Relaxed structures: amorphous SiO2/HfO2 with an oxide layer of 75% Ra and 25% Zr

Each slab has the added oxide between SiO2 below and HfO2 above. Learned potentials melted, quenched and relaxed it. DFT then relaxed only its middle, for up to 12 steps.

A slab (Hf24O106Ra6Si24Zr2), relaxed in r2SCAN:
162
Lattice="10.5 0 0 0 10.5 0 0 0 30" pbc="T T F"
O 0.125 0.099 5.34
O 0.422 7.996 5.397
O 2.744 9.601 5.546
O 8.546 9.056 5.643
O 8.246 1.367 5.764
Si 1.164 9.407 5.805
O 7.656 3.997 5.948
O 8.871 6.288 5.907
Si 9.131 0.048 6.046
Si 9.46 7.758 6.127
O 4.395 0.877 6.496
O 6.388 6.367 6.483
O 4.925 8.612 6.561
Si 7.702 5.45 6.683
Si 3.871 9.848 6.731
Si 7.792 2.586 6.753
O 3.899 6.18 7.204
Si 5.206 7.167 7.244
O 3.931 3.467 7.308
O 6.352 2.299 7.407
O 1.158 9.436 7.417
Si 4.771 2.083 7.539
O 9.299 10.493 7.676
O 9.624 7.905 7.762
O 8.867 2.793 7.965
Si 3.706 4.853 8.139
Si 10.282 9.322 8.223
O 7.91 5.144 8.288
O 3.472 9.816 8.319
O 2.251 5.004 8.838
O 5.641 7.363 8.809
O 4.45 1.598 9.053
Si 8.786 3.986 9.076
O 10.224 4.596 9.342
O 4.87 4.944 9.312
Si 4.184 0.094 9.574
O 5.604 9.835 9.725
O 0.216 9.298 9.782
Si 1.17 4.705 10.015
Si 5.385 6.318 10.031
O 8.282 9.745 9.959
O 8.009 3.431 10.344
Si 6.881 10.039 10.644
O 1.37 3.332 10.877
O 6.745 6.294 10.943
Si 9.534 9.18 10.867
O 3.568 0.238 11.07
O 6.911 1.053 11.13
O 1.131 5.927 11.077
O 4.226 6.756 11.084
O 9.043 7.638 11.123
Si 7.218 2.59 11.453
O 5.84 3.27 11.84
Si 7.598 7.377 11.786
O 6.792 8.862 11.846
O 9.745 9.974 12.222
Si 1.416 3.018 12.486
Si 3.318 0.715 12.627
O 2.963 2.384 12.662
O 8.268 2.583 12.714
Si 1.219 6.006 12.694
Si 4.033 6.729 12.7
O 2.459 6.985 13.047
O 0.365 2.043 13.146
O 1.454 4.482 13.23
O 7.82 6.93 13.325
O 4.344 5.272 13.363
O 10.449 6.724 13.372
O 4.87 7.851 13.443
O 2.267 10.351 13.365
Zr 4.833 3.384 13.55
O 4.709 0.88 13.567
O 7.455 0.2 13.794
Hf 9.36 0.681 13.782
Zr 5.953 9.469 14.024
Si 8.18 3.359 14.157
O 9.026 4.725 14.155
Si 9.096 6.335 14.175
O 6.643 3.672 14.498
O 8.848 2.308 15.168
Ra 1.774 8.901 15.361
O 9.762 10.018 15.363
O 4.269 3.05 15.482
O 6.872 8.696 15.586
O 4.59 9.634 15.628
O 9.117 6.868 15.682
Hf 4.191 1.1 15.955
O 1.453 6.414 15.969
Ra 3.787 5.684 16.451
Hf 8.7 8.776 16.596
O 2.497 0.898 16.685
Ra 0.321 2.371 17.055
Ra 7.013 3.713 17.374
Hf 0.219 6.138 17.439
Hf 5.749 9.142 17.383
O 5.369 0.779 17.564
O 10.221 8.117 17.697
O 7.075 7.521 17.768
O 7.69 10.067 17.765
O 1.781 4.68 17.912
O 9.346 4.768 17.999
O 4.118 8.221 18.182
O 8.581 1.911 18.712
O 4.246 4.936 18.956
Hf 7.083 0.792 19.374
O 0.672 0.865 19.367
Ra 3.288 1.465 19.442
O 0.483 6.192 19.535
O 7.16 5.205 19.551
O 6.033 9.277 19.639
Hf 7.085 7.269 19.725
O 5.955 2.554 19.774
Hf 2.155 4.971 19.849
Hf 9.32 4.973 20.122
O 0.486 3.615 20.174
Ra 0.506 8.783 20.222
Hf 4.185 8.296 20.256
Hf 9.838 1.812 20.385
Hf 5.337 4.489 20.479
O 8.43 0.168 20.728
O 5.494 6.729 20.68
O 2.849 6.809 20.722
O 8.693 6.879 20.793
O 3.115 9.869 20.787
O 8.493 3.332 20.927
O 3.324 3.604 20.874
O 4.507 1.537 22.477
O 9.759 1.539 22.489
O 4.507 5.044 22.482
O 9.758 5.041 22.49
O 4.506 8.537 22.479
O 9.759 8.536 22.489
O 1.98 1.537 22.675
O 7.231 1.538 22.679
O 1.977 5.041 22.67
O 7.232 5.039 22.68
O 1.977 8.535 22.676
O 7.231 8.539 22.682
Hf 3.096 3.29 22.957
Hf 8.349 3.288 22.97
Hf 3.097 6.789 22.962
Hf 8.349 6.79 22.973
Hf 3.095 10.287 22.959
Hf 8.347 10.289 22.971
Hf 0.514 1.537 24.07
Hf 5.757 1.537 24.064
Hf 0.515 5.038 24.071
Hf 5.761 5.039 24.067
Hf 0.512 8.536 24.074
Hf 5.756 8.538 24.068
O 4.464 3.289 24.431
O 9.719 3.288 24.444
O 4.463 6.797 24.441
O 9.716 6.794 24.45
O 4.464 10.29 24.432
O 9.72 10.29 24.443
O 1.662 3.291 24.486
O 6.905 3.288 24.491
O 1.661 6.784 24.494
O 6.905 6.787 24.495
O 1.662 10.285 24.492
O 6.906 10.289 24.495

A slab (Hf24O106Ra6Si24Zr2), relaxed in r2SCAN:
162
Lattice="10.5 0 0 0 10.5 0 0 0 30" pbc="T T F"
O 7.008 1.477 5.328
O 7.602 4.289 5.361
O 7.91 9.407 5.414
O 3.692 1.853 5.529
O 3.615 4.779 5.629
O 8.846 6.849 5.587
O 2.352 7.379 5.704
O 5.194 10.15 5.732
O 0.074 8.82 5.937
O 2.514 9.981 6.03
Si 6.789 10.482 5.973
Si 7.038 2.917 6.098
Si 9.007 8.393 6.139
Si 7.943 5.652 6.234
Si 3.836 0.393 6.282
Si 3.943 3.288 6.283
Si 1.629 8.667 6.425
Si 2.973 6.073 6.451
O 6.534 6.389 6.546
O 5.534 3.272 6.639
O 1.665 5.462 7.203
O 8.116 2.613 7.264
O 2.869 3.189 7.513
O 4.109 6.675 7.457
O 8.678 5.124 7.598
O 6.96 10.434 7.593
O 8.649 8.45 7.738
O 0.127 3.354 7.816
O 3.984 0.674 7.888
Si 5.672 6.67 7.877
Si 1.584 4.051 7.981
Si 9.042 3.619 8.112
O 1.655 8.47 8.051
Si 7.398 9.168 8.514
O 6.181 8.06 8.573
O 5.913 5.393 8.845
Si 3.642 0.645 9.485
O 1.825 4.257 9.594
Si 1.867 8.545 9.629
O 8.735 3.343 9.665
O 2.752 9.871 9.908
O 7.455 10.165 9.881
O 8.292 7.855 9.997
O 2.718 1.845 10.1
O 4.425 3.694 10.106
O 2.787 7.314 10.159
O 5.053 0.748 10.304
Si 5.484 4.887 10.292
O 0.456 8.502 10.401
Si 2.877 3.405 10.477
Si 6.523 0.445 10.879
Si 9.565 7.74 10.864
Si 7.979 3.31 11.065
O 6.726 4.306 11.143
O 4.825 5.997 11.229
O 9.941 6.149 11.246
O 7.368 1.81 11.414
Si 3.638 7.05 11.492
O 4.368 8.411 11.966
O 2.695 3.758 12.067
O 9.006 3.79 12.229
O 6.334 10.183 12.339
O 9.308 8.413 12.391
Si 9.728 5.247 12.572
O 2.683 6.397 12.622
O 6.76 7.613 12.908
Si 5.643 8.784 12.906
Si 2.245 4.915 13.184
O 0.631 4.935 13.308
Si 8.311 7.68 13.464
O 8.777 6.097 13.608
Ra 8.813 0.623 13.674
Ra 5.162 3.123 14.305
O 5.053 8.996 14.384
O 2.963 4.643 14.585
O 8.334 8.51 14.816
O 9.726 2.665 15.109
O 6.776 0.661 15.582
O 3.801 1.191 15.759
O 6.995 4.11 15.854
Zr 4.891 10.111 15.968
Hf 8.768 3.62 16.449
Ra 7.201 6.904 16.717
Ra 1.289 0.223 16.84
Ra 1.636 5.97 16.983
O 3.579 8.989 17.022
Zr 7.719 0.264 17.341
O 9.469 5.403 17.252
O 9.132 9.416 17.401
O 8.806 1.945 17.576
O 5.771 10.16 17.898
Ra 4.297 2.364 18.387
O 2.863 0.194 19.02
O 2.82 4.45 18.968
O 5.621 4.428 19.029
O 5.455 7.333 19.016
O 0.208 7.417 19.047
O 0.232 3.796 19.091
O 2.901 7.333 19.145
Hf 4.106 9.037 19.121
O 0.164 0.439 19.174
O 8.175 7.376 19.181
O 8.221 3.906 19.256
O 8.087 0.357 19.385
Hf 9.49 5.597 19.429
Hf 9.499 9.089 19.515
Hf 9.487 2.19 19.63
Hf 4.292 5.759 19.687
O 5.795 2.122 20.48
O 5.656 9.319 20.555
Hf 1.685 0.453 20.695
Hf 1.658 3.886 20.66
Hf 6.789 3.975 20.669
Hf 1.561 7.425 20.719
Hf 6.818 7.458 20.701
O 0.458 5.641 20.847
Hf 6.756 0.465 20.863
O 0.458 9.16 20.934
O 0.455 2.164 21.008
O 2.933 2.209 21.067
O 8.22 5.697 21.112
O 3.007 9.121 21.081
O 8.218 2.185 21.224
O 2.956 5.681 21.235
O 5.68 5.763 21.166
O 8.207 9.084 21.18
O 1.823 0.434 22.837
O 7.073 0.417 22.836
O 1.824 3.928 22.83
O 7.073 3.918 22.831
O 1.823 7.437 22.833
O 7.073 7.421 22.834
O 4.353 0.426 23.029
O 9.603 0.428 23.032
O 4.352 3.925 23.026
O 9.602 3.925 23.032
O 4.352 7.429 23.028
O 9.601 7.43 23.033
Hf 3.237 2.176 23.315
Hf 8.488 2.175 23.317
Hf 3.241 5.677 23.311
Hf 8.49 5.674 23.317
Hf 3.236 9.178 23.319
Hf 8.486 9.177 23.32
Hf 0.573 0.43 24.423
Hf 5.822 0.42 24.42
Hf 0.578 3.928 24.418
Hf 5.825 3.92 24.416
Hf 0.575 7.431 24.42
Hf 5.824 7.421 24.419
O 1.871 2.183 24.792
O 4.676 2.174 24.843
O 7.117 2.169 24.789
O 9.928 2.18 24.848
O 1.874 5.681 24.784
O 4.68 5.674 24.84
O 7.122 5.665 24.789
O 9.933 5.68 24.843
O 1.869 9.182 24.794
O 4.675 9.174 24.847
O 7.117 9.166 24.794
O 9.926 9.182 24.849

A slab (Hf24O106Ra6Si24Zr2), relaxed in r2SCAN:
162
Lattice="10.5 0 0 0 10.5 0 0 0 30" pbc="T T F"
O 9.705 2.914 5.449
O 0.666 5.363 5.367
O 2.442 7.147 5.737
O 4.953 0.424 5.808
O 10.183 0.298 5.876
O 7.594 1.298 5.887
O 0.193 8.203 5.974
O 2.316 9.972 5.974
Si 9.18 1.547 6.226
Si 10.303 4.247 6.183
O 4.221 5.457 6.215
Si 0.956 6.766 6.191
O 5.508 2.968 6.343
O 4.506 8.368 6.436
Si 0.749 9.684 6.439
Si 6.073 1.426 6.49
O 6.653 5.391 6.481
Si 3.874 9.891 6.511
O 9.153 5.271 6.642
Si 3.725 6.947 6.673
Si 5.353 4.503 6.86
O 0.578 3.699 7.504
Si 7.882 5.614 7.486
O 9.308 1.839 7.824
O 0.909 6.389 7.79
O 6.154 0.969 8.056
O 7.91 7.113 8.137
O 0.769 9.697 8.073
O 3.804 10.355 8.075
O 3.369 6.848 8.269
O 5.13 4.514 8.481
Si 10.492 2.656 8.6
O 7.689 4.542 8.707
Si 4.909 0.551 9.024
O 1.204 1.643 8.977
Si 2.011 6.292 8.976
Si 1.032 0.058 9.415
Si 6.314 4.644 9.571
O 2.153 4.898 9.791
Si 7.664 7.072 9.799
O 4.364 1.83 9.88
O 9.905 3.336 9.925
O 5.466 9.987 10.05
O 6.325 6.169 10.145
O 1.616 7.4 10.091
O 2.23 9.957 10.33
O 10.194 10.456 10.306
O 7.467 8.472 10.54
O 8.867 6.324 10.591
O 6.224 3.527 10.721
O 7.758 0.549 10.888
Si 2.525 8.461 10.966
Si 6.718 9.817 11.007
Si 4.892 2.682 11.158
O 3.996 8.031 11.234
Si 2.368 4.464 11.342
Si 9.249 0.384 11.526
Si 10.236 3.199 11.494
O 3.844 3.865 11.571
O 1.333 3.286 11.721
O 9.729 1.822 12.13
Si 8.955 5.925 12.173
O 9.496 4.369 12.299
O 5.205 1.768 12.432
O 2.099 5.666 12.421
O 1.75 8.383 12.462
O 6.2 9.784 12.549
O 10.153 6.816 12.777
O 9.248 9.879 12.755
Si 1.22 6.958 13.023
O 7.666 5.943 13.083
Ra 5.327 7.064 13.198
Si 5.886 0.655 13.461
O 7.282 1.264 14.005
O 4.856 0.249 14.605
O 1.494 6.854 14.601
Zr 8.814 10.253 14.678
Ra 8.088 3.788 14.859
O 4.052 5.266 15.133
Ra 2.524 9.565 15.073
O 7.574 8.755 15.196
Zr 2.053 4.914 15.313
O 10.391 9.474 15.376
O 2.238 2.941 15.515
O 0.072 4.284 15.856
O 4.817 7.95 15.869
O 9.42 1.526 16.064
Ra 4.749 2.404 16.481
Ra 9.816 7.283 16.682
Hf 6.324 9.135 16.687
O 6.667 0.581 16.803
Hf 0.69 2.432 16.768
O 6.228 5.192 16.833
Hf 4.616 6.245 16.866
O 2.027 0.859 17.046
O 2.461 5.7 17.094
Hf 8.419 0.907 17.843
O 8.205 9.322 17.766
O 6.086 7.92 18.326
O 0.968 3.586 18.423
O 0.653 8.792 18.447
O 3.658 9.441 18.356
O 7.59 2.637 18.48
O 10.395 1.278 18.641
O 3.845 3.513 18.653
Hf 1.883 10.31 18.737
Hf 2.422 4.987 19.033
O 4.024 6.388 19.053
Ra 7.171 5.288 19.361
O 8.936 7.194 19.352
Hf 7.695 8.804 19.721
O 7.928 0.353 19.765
O 1.008 6.081 19.771
O 5.37 1.157 19.883
Hf 4.16 8.241 19.856
O 2.187 1.246 20.124
Hf 0.473 2.582 20.167
Hf 0.294 7.828 20.197
Hf 3.955 2.398 20.297
Hf 7.119 2.051 20.355
O 2.261 8.836 20.581
O 9.163 3.307 20.679
O 2.187 3.759 20.747
O 5.836 8.869 20.715
O 5.706 3.571 20.783
O 9.358 9.13 20.834
O 0.472 2.426 22.394
O 3.975 2.423 22.389
O 7.474 2.427 22.388
O 0.481 7.676 22.375
O 3.975 7.675 22.386
O 7.474 7.677 22.379
O 0.48 4.951 22.578
O 3.978 4.951 22.579
O 7.478 4.954 22.577
O 0.478 10.206 22.572
O 3.979 10.202 22.585
O 7.476 10.204 22.579
Hf 2.228 3.835 22.872
Hf 5.728 3.837 22.868
Hf 9.227 3.839 22.873
Hf 2.227 9.088 22.864
Hf 5.728 9.089 22.87
Hf 9.228 9.092 22.858
Hf 0.477 1.171 23.974
Hf 3.978 1.174 23.974
Hf 7.478 1.176 23.972
Hf 0.481 6.428 23.962
Hf 3.979 6.422 23.969
Hf 7.479 6.427 23.964
O 2.227 2.468 24.348
O 5.725 2.468 24.343
O 2.222 7.72 24.339
O 5.731 7.717 24.342
O 9.229 7.722 24.329
O 2.224 0.025 24.393
O 5.73 0.026 24.4
O 9.23 0.028 24.39
O 9.221 2.471 24.35
O 2.23 5.277 24.394
O 5.729 5.276 24.392
O 9.23 5.282 24.392

A slab (Hf24O106Ra6Si24Zr2), relaxed in r2SCAN:
162
Lattice="10.5 0 0 0 10.5 0 0 0 30" pbc="T T F"
O 6.724 8.22 5.129
O 9.567 7.525 5.15
O 1.742 6.793 5.606
O 4.538 7.1 5.65
Si 8.147 7.855 5.918
Si 0.199 6.823 6.128
Si 5.357 8.448 6.067
O 7.968 3.675 6.299
O 10.166 5.298 6.378
Si 3.17 6.574 6.378
O 4.016 9.436 6.409
O 6.979 1.038 6.591
O 5.403 3.307 6.579
O 3.407 5.007 6.63
O 8.493 9.266 6.7
O 7.877 6.436 6.763
Si 6.842 2.643 6.927
Si 8.683 5.002 6.984
O 6.141 8.973 7.424
Si 7.304 10.127 7.412
Si 4.506 4.257 7.545
O 0.11 7.643 7.53
O 3.148 7.397 7.783
Si 3.329 9.028 7.858
O 1.824 9.548 8.107
O 6.963 2.756 8.537
O 5.345 5.358 8.459
O 3.683 3.305 8.557
O 8.854 4.557 8.558
Si 0.592 8.653 8.694
O 7.638 0.006 8.938
O 9.391 1.949 9.184
O 4.172 9.455 9.174
O 10.077 9.801 9.178
Si 8.318 3.208 9.31
Si 9.075 0.399 9.692
O 5.406 7.478 9.676
Si 5.028 5.955 9.954
O 0.803 7.76 9.991
Si 3.584 3.142 10.136
O 3.454 6.012 10.475
Si 5.074 8.859 10.483
O 3.754 1.62 10.567
O 4.93 3.952 10.698
O 7.779 3.465 10.831
O 2.259 3.789 10.796
O 8.783 6.836 10.854
O 5.741 10.359 10.87
O 6.378 5.636 11.057
Si 10.346 7.189 11.162
O 9.384 0.238 11.319
Si 2.254 5.325 11.363
Si 4.87 0.999 11.545
O 0.707 5.842 11.452
Si 6.363 3.832 11.574
O 6.493 8.23 11.632
O 3.867 8.665 11.617
Si 7.367 6.891 11.687
O 5.872 2.169 12.121
O 1.634 10.144 12.069
O 10.245 8.363 12.297
Si 0.023 10.005 12.365
Si 3.068 9.611 12.654
O 4.07 0.436 12.861
O 2.67 5.406 12.898
O 6.457 4.215 13.171
O 7.674 6.567 13.247
O 10.131 0.035 13.802
Ra 7.545 9.677 13.787
O 2.975 8.846 14.073
O 3.576 3.324 14.203
Zr 5.444 2.701 14.276
Si 3.095 4.872 14.346
O 4.402 5.882 14.652
Zr 6.643 5.716 14.817
O 6.231 1.129 15.079
O 6.172 7.618 15.41
Hf 4.18 7.909 15.377
O 1.976 4.919 15.485
O 5.956 3.962 15.703
Ra 0.336 1.449 15.974
O 8.172 5.561 16.26
O 8.287 10.327 16.329
O 8.496 2.9 16.474
O 2.765 1.549 16.772
O 3.262 6.98 16.821
O 4.281 9.275 16.847
Hf 7.257 1.381 16.904
Ra 0.582 6.555 16.934
Si 8.422 4.304 17.309
Ra 3.723 4.095 17.587
O 5.449 1.72 17.797
Hf 3.859 0.538 17.938
Ra 7.537 8.345 17.952
O 9.867 4.478 18.092
Hf 3.858 7.916 18.547
O 7.439 4.271 18.608
O 7.924 1.005 18.78
O 5.356 6.577 18.916
O 2.55 9.511 19.002
O 2.35 6.556 19.093
O 5.338 9.572 19.093
O 0.364 1.59 19.258
O 9.073 6.67 19.47
O 3.348 1.73 19.574
Hf 9.033 4.622 20.055
O 9.256 9.343 20.07
Hf 9.199 0.872 20.218
O 1.84 3.991 20.215
Hf 1.735 2.073 20.548
Ra 6.024 2.619 20.535
O 8.81 2.812 20.728
O 4.017 7.965 20.829
Hf 2.03 5.876 20.874
Hf 5.664 6.401 20.875
Hf 2.232 9.309 20.948
O 6.965 7.968 21.006
Hf 5.689 9.538 20.997
Hf 9.355 7.696 21.06
O 0.911 7.829 21.06
O 7.298 5.225 21.283
O 0.782 0.223 21.394
O 7.233 0.25 21.405
O 3.986 5.309 21.419
O 0.044 5.426 21.388
O 3.89 10.473 21.512
O 2.136 1.5 23.082
O 5.648 1.501 23.079
O 9.141 1.507 23.079
O 2.145 6.75 23.074
O 5.64 6.752 23.077
O 9.14 6.755 23.074
O 2.142 4.22 23.27
O 5.641 4.222 23.267
O 9.141 4.227 23.274
O 2.139 9.472 23.272
O 5.641 9.474 23.276
O 9.14 9.477 23.27
Hf 0.39 0.092 23.563
Hf 3.89 0.086 23.562
Hf 7.391 0.093 23.564
Hf 0.392 5.339 23.557
Hf 3.891 5.338 23.558
Hf 7.39 5.341 23.557
Hf 2.14 2.753 24.665
Hf 5.642 2.755 24.661
Hf 9.141 2.754 24.666
Hf 2.139 8 24.66
Hf 5.64 8.001 24.663
Hf 9.139 8.005 24.659
O 0.388 1.459 25.04
O 3.893 1.458 25.032
O 7.395 1.46 25.04
O 0.393 6.708 25.029
O 3.891 6.706 25.032
O 7.39 6.709 25.031
O 0.392 3.902 25.089
O 3.892 3.9 25.087
O 7.388 3.903 25.086
O 0.389 9.15 25.087
O 3.887 9.148 25.091
O 7.391 9.15 25.089

A slab (Hf24O106Ra6Si24Zr2), relaxed in r2SCAN:
162
Lattice="10.5 0 0 0 10.5 0 0 0 30" pbc="T T F"
O 8.241 4.316 5.271
O 5.349 4.508 5.403
O 0.232 5.026 5.39
O 10.277 2.437 5.792
O 2.716 5.594 5.804
O 0.695 7.567 5.861
Si 9.689 3.949 5.976
O 0.072 10.287 6.039
Si 6.854 4.629 6.085
O 8.18 1.117 6.233
Si 1.188 6.043 6.208
O 2.595 9.152 6.219
Si 3.985 4.705 6.329
O 5.634 1.477 6.452
Si 0.996 9.025 6.527
Si 9.772 1.103 6.591
O 3.477 3.138 6.567
O 6.851 6.189 6.595
O 5.046 8.304 7.032
Si 7.044 1.832 7.147
O 6.988 3.467 7.237
Si 4.295 1.884 7.265
Si 3.743 9.258 7.369
Si 5.669 6.847 7.535
O 3.729 0.395 7.582
O 9.613 4.097 7.604
O 4.532 5.652 7.579
O 0.929 5.877 7.819
O 0.747 9.041 8.138
O 9.845 1.242 8.242
O 7.288 1.22 8.643
O 4.702 2.615 8.649
Si 10.188 5.199 8.642
O 3.22 8.6 8.762
O 8.946 6.193 8.926
O 6.398 7.083 8.96
Si 8.761 1.051 9.397
Si 1.681 9.041 9.442
O 0.352 4.311 9.8
O 8.879 10.02 9.821
O 2.915 4.008 9.944
Si 7.69 6.64 9.867
Si 4.165 2.987 10.114
O 2.065 10.456 10.157
O 0.54 8.436 10.502
O 9.108 2.034 10.651
Si 1.596 4.307 10.823
O 8.319 7.791 10.773
O 5.252 3.798 10.941
O 7.182 5.511 10.916
Si 9.475 8.942 10.895
O 3.909 1.613 10.955
Si 3.128 0.246 11.335
O 4.158 9.467 11.621
O 1.389 5.667 11.707
Si 6.474 4.372 11.783
O 1.692 3.106 11.954
O 9.615 4.438 12.05
Si 9.063 2.911 12.056
O 7.43 3.115 12.12
O 9.292 9.606 12.309
Ra 6.847 0.299 12.708
Si 0.117 5.518 12.788
O 2.562 0.17 12.874
O 5.918 4.869 13.25
Si 3.66 9.37 13.26
O 9.604 2.177 13.357
O 9.885 6.738 13.407
Si 2.024 3.401 13.523
O 3.507 4.064 13.741
O 2.767 8.245 13.933
O 0.899 4.566 13.963
O 5.58 2.333 14.219
O 4.863 9.865 14.169
Si 5.055 3.851 14.254
Ra 0.137 9.232 14.361
O 1.752 2.286 14.6
O 7.594 0.551 15.347
Zr 10.247 2.902 15.319
Ra 7.601 6.05 15.547
O 8.308 3.428 15.591
Ra 2.819 6.18 15.734
O 5.322 4.27 15.8
Zr 6.725 2.254 16.013
Ra 3.031 0.401 16.089
O 0.551 7.139 16.102
O 10.446 1.22 16.264
O 8.597 8.329 16.322
O 5.761 8.04 16.648
Hf 7.065 9.588 16.69
O 0.511 4.131 16.764
O 5.585 0.742 16.896
Hf 10.15 7.76 17.586
O 0.599 9.525 17.651
O 6.735 2.878 18.084
Hf 10.203 0.842 18.183
O 9.051 6.024 18.231
O 8.552 10.169 18.151
O 3.896 5.866 18.271
O 4.077 2.531 18.442
O 6.426 6.005 18.388
O 3.929 9.534 18.383
O 9.393 2.731 18.497
Hf 10.441 4.562 18.603
Hf 5.359 4.294 18.728
Hf 5.202 7.775 18.674
O 6.356 9.489 18.659
Hf 5.108 0.647 18.892
O 1.101 6.588 18.889
O 1.459 1.358 19.048
O 1.531 4.164 19.787
Hf 7.929 2.627 19.928
Hf 2.716 5.91 19.907
Hf 7.84 6.124 19.944
Ra 1.776 9.286 19.93
Hf 2.749 2.522 19.967
Hf 7.884 9.594 20.037
O 6.711 0.966 20.133
O 6.712 4.287 20.225
O 6.655 7.759 20.217
O 3.879 7.559 20.337
O 9.223 7.962 20.294
O 9.311 0.762 20.388
O 4.043 4.306 20.404
O 9.246 4.431 20.416
O 3.883 0.893 20.505
O 2.825 2.587 22.103
O 8.075 2.58 22.103
O 2.824 6.082 22.102
O 8.074 6.084 22.102
O 2.823 9.581 22.101
O 8.073 9.583 22.104
O 0.105 2.582 22.299
O 5.353 2.582 22.301
O 0.102 6.078 22.299
O 5.353 6.083 22.298
O 0.1 9.58 22.299
O 5.354 9.583 22.299
Hf 4.241 0.831 22.584
Hf 9.489 0.832 22.585
Hf 4.239 4.333 22.586
Hf 9.489 4.329 22.586
Hf 4.239 7.833 22.585
Hf 9.488 7.829 22.585
Hf 1.577 2.581 23.689
Hf 6.827 2.581 23.69
Hf 1.576 6.079 23.689
Hf 6.825 6.082 23.688
Hf 1.575 9.58 23.686
Hf 6.827 9.582 23.69
O 0.432 0.831 24.112
O 2.873 0.833 24.054
O 5.681 0.831 24.114
O 8.124 0.835 24.061
O 0.43 4.33 24.116
O 2.873 4.335 24.061
O 5.68 4.333 24.113
O 8.121 4.332 24.058
O 0.432 7.83 24.109
O 2.874 7.831 24.06
O 5.682 7.834 24.112
O 8.124 7.832 24.061

A slab (Hf24O106Ra6Si24Zr2), relaxed in r2SCAN:
162
Lattice="10.5 0 0 0 10.5 0 0 0 30" pbc="T T F"
O 6.974 1.133 5.271
O 1.548 0.157 5.496
O 4.211 0.313 5.452
O 9.504 0.503 5.462
O 8.792 3.213 5.461
Si 8.408 1.641 5.86
O 10.424 8.464 5.989
Si 5.689 0.572 6.122
O 9.564 5.928 6.109
Si 2.854 0.858 6.168
O 3.076 2.492 6.243
Si 0.152 10.073 6.155
Si 8.686 4.574 6.407
O 7.142 5.053 6.388
O 6.045 9.573 6.616
Si 9.586 7.378 6.886
O 4.683 4.481 7.005
O 8.088 7.968 6.986
O 5.433 1.809 7.159
Si 4.251 2.934 7.304
O 8.391 1.663 7.495
Si 5.97 5.375 7.452
O 5.741 6.997 7.531
Si 6.633 8.383 7.529
O 2.651 0.529 7.778
O 0.504 2.255 7.833
O 0.215 10.229 7.79
O 9.149 4.119 7.9
Si 9.465 2.589 8.297
Si 1.196 0.878 8.412
O 10.138 7.206 8.42
O 3.826 2.789 8.844
O 6.43 4.784 8.888
O 6.766 9.087 8.971
O 1.931 7.804 9.74
Si 0.445 7.158 9.822
O 9.268 2.334 9.883
O 1.155 0.9 9.965
O 4.425 8.464 10.311
Si 6.062 8.451 10.335
Si 4.163 2.977 10.399
O 0.129 5.81 10.626
O 6.616 6.979 10.726
O 5.714 2.941 10.836
Zr 6.49 4.89 10.852
Si 2.907 8.468 10.896
O 3.817 4.505 10.99
O 10.216 8.113 11.036
O 9.321 10.415 11.138
Si 9.442 1.52 11.244
O 3.137 2.003 11.178
O 2.455 9.949 11.346
Si 1.899 1.001 11.433
O 6.556 9.464 11.519
O 8.28 4.811 11.579
O 0.408 1.748 12.024
Si 9.888 9.291 12.107
O 8.112 1.859 12.158
Hf 9.369 6.388 12.162
O 2.724 7.584 12.229
Si 3.893 4.6 12.637
O 5.248 1.029 12.815
O 8.632 8.438 12.817
O 5.348 5.304 12.902
Si 7.072 9.052 12.98
Si 6.837 1.39 13.098
O 2.563 5.241 13.217
O 0.438 9.699 13.247
O 2.478 0.934 13.369
O 3.894 3.199 13.405
O 0.425 6.576 13.382
Si 2.062 6.769 13.483
Si 4.011 1.639 13.72
O 6.159 8.022 13.758
O 7.342 10.453 13.789
O 8.253 5.926 13.961
Ra 9.791 3.457 14.139
O 6.819 2.574 14.177
Si 1.236 0.173 14.38
Zr 6.467 6.122 14.552
O 2.632 7.24 14.88
O 0.234 1.24 14.983
O 4.39 1.546 15.282
O 1.988 9.959 15.569
Hf 6.249 2.602 16.084
O 5.979 4.634 16.14
O 6.502 7.256 16.231
Ra 4.282 9.013 16.179
O 8.208 2.663 16.402
O 0.187 4.179 16.466
Ra 8.221 9.595 16.864
Ra 1.448 6.503 17.177
O 6.027 0.994 17.293
Ra 1.975 1.756 17.363
Hf 9.26 3.786 17.696
Hf 6.145 6.019 17.782
O 4.212 6.39 17.859
O 8.128 5.469 17.995
O 9.925 8.125 18.23
O 4.138 2.484 18.858
O 10.326 2.65 18.946
O 7.204 3.056 18.948
O 7.035 7.68 18.905
O 3.764 8.615 18.886
O 10.469 5.318 19.099
Hf 5.972 1.457 19.25
O 7.559 0.027 19.393
Hf 9 6.83 19.362
O 2.116 0.326 19.71
O 2.771 5.148 19.887
O 5.641 5.366 19.867
Hf 3.901 6.81 19.874
Ra 10.148 0.118 20.39
Hf 3.567 3.5 20.479
Hf 6.836 8.995 20.489
Hf 3.347 9.636 20.527
O 5.237 10.48 20.47
Hf 10.446 3.923 20.573
Hf 7.115 4.154 20.641
O 8.716 5.307 20.831
O 2.331 7.864 20.942
O 1.745 2.864 21.045
O 8.668 8.137 20.964
O 5.484 2.779 21.065
O 8.846 2.753 21.122
O 5.228 7.862 21.082
O 0.089 3.982 22.707
O 3.581 3.983 22.704
O 7.093 3.981 22.707
O 0.088 9.231 22.7
O 3.585 9.23 22.699
O 7.093 9.23 22.701
O 0.086 1.454 22.901
O 3.584 1.454 22.899
O 7.089 1.453 22.896
O 0.085 6.702 22.9
O 3.587 6.702 22.899
O 7.085 6.701 22.895
Hf 1.835 2.57 23.19
Hf 5.336 2.567 23.183
Hf 8.838 2.571 23.188
Hf 1.835 7.817 23.181
Hf 5.337 7.817 23.184
Hf 8.836 7.819 23.182
Hf 0.085 5.232 24.293
Hf 3.585 5.231 24.291
Hf 7.086 5.233 24.29
Hf 0.086 10.479 24.287
Hf 3.585 10.478 24.286
Hf 7.088 10.482 24.286
O 1.835 1.125 24.716
O 5.337 1.126 24.709
O 8.835 1.128 24.715
O 1.838 3.935 24.667
O 5.333 3.936 24.655
O 8.841 3.937 24.665
O 1.835 6.378 24.714
O 5.337 6.379 24.717
O 8.832 6.38 24.713
O 1.838 9.182 24.656
O 5.337 9.185 24.654
O 8.839 9.185 24.657
